Relaxed structures: Fr2TlAlF6

The amount of Ge in Fr2TlAlF6 was varied, by putting it in place of one Al atom in cells of 70 and 40 atoms. In each cell the atoms and the lattice relaxed.

Ge substituting for Al in Fr2TlAlF6 (Fm-3m), 14.3% Ge, spin-polarized, relaxed in r2SCAN:
{"group": "R-3", "cell": {"a": 17.159, "c": 15.884}, "sites": [["Al", "18f", 0.0483, 0.8107, 0.1673], ["F", "18f", 0.0005, 0.5993, 0.9002], ["F", "18f", 0.0198, 0.5235, 0.7673], ["F", "18f", 0.0205, 0.9174, 0.5721], ["F", "18f", 0.0274, 0.2838, 0.8991], ["F", "18f", 0.0293, 0.8865, 0.1005], ["F", "18f", 0.0468, 0.2083, 0.7665], ["F", "18f", 0.0943, 0.2184, 0.2336], ["Fr", "6c", 0, 0, 0.2475], ["Fr", "18f", 0.0478, 0.8071, 0.416], ["Fr", "18f", 0.0481, 0.8099, 0.9168], ["Ge", "3b", 0, 0, 0.5], ["Tl", "3a", 0, 0, 0], ["Tl", "18f", 0.0487, 0.8079, 0.6681]]}

Ge substituting for Al in Fr2TlAlF6 (Fm-3m), 14.3% Ge, spin-polarized, relaxed in PBEsol:
{"group": "R-3", "cell": {"a": 17.075, "c": 15.808}, "sites": [["Al", "18f", 0.0482, 0.8105, 0.1671], ["F", "18f", 0.0001, 0.4005, 0.0994], ["F", "18f", 0.0192, 0.5229, 0.7666], ["F", "18f", 0.0206, 0.9171, 0.5724], ["F", "18f", 0.0283, 0.285, 0.8998], ["F", "18f", 0.0289, 0.8871, 0.0996], ["F", "18f", 0.0477, 0.209, 0.7661], ["F", "18f", 0.094, 0.2186, 0.2339], ["Fr", "6c", 0, 0, 0.2478], ["Fr", "18f", 0.0477, 0.8075, 0.4161], ["Fr", "18f", 0.048, 0.8098, 0.9168], ["Ge", "3b", 0, 0, 0.5], ["Tl", "3a", 0, 0, 0], ["Tl", "18f", 0.0487, 0.8074, 0.6686]]}

Ge substituting for Al in Fr2TlAlF6 (Fm-3m), 25% Ge, relaxed in r2SCAN:
{"group": "Pm-3m", "cell": {"a": 9.202}, "sites": [["Al", "3d", 0, 0, 0.5], ["F", "6e", 0, 0, 0.3003], ["F", "6f", 0.2866, 0.5, 0.5], ["F", "12h", 0, 0.1983, 0.5], ["Fr", "8g", 0.247, 0.247, 0.247], ["Ge", "1b", 0.5, 0.5, 0.5], ["Tl", "1a", 0, 0, 0], ["Tl", "3c", 0, 0.5, 0.5]]}

Ge substituting for Al in Fr2TlAlF6 (Fm-3m), 25% Ge, relaxed in PBEsol:
{"group": "Pm-3m", "cell": {"a": 9.155}, "sites": [["Al", "3d", 0, 0, 0.5], ["F", "6e", 0, 0, 0.2988], ["F", "6f", 0.2843, 0.5, 0.5], ["F", "12h", 0, 0.2, 0.5], ["Fr", "8g", 0.2477, 0.2477, 0.2477], ["Ge", "1b", 0.5, 0.5, 0.5], ["Tl", "1a", 0, 0, 0], ["Tl", "3c", 0, 0.5, 0.5]]}
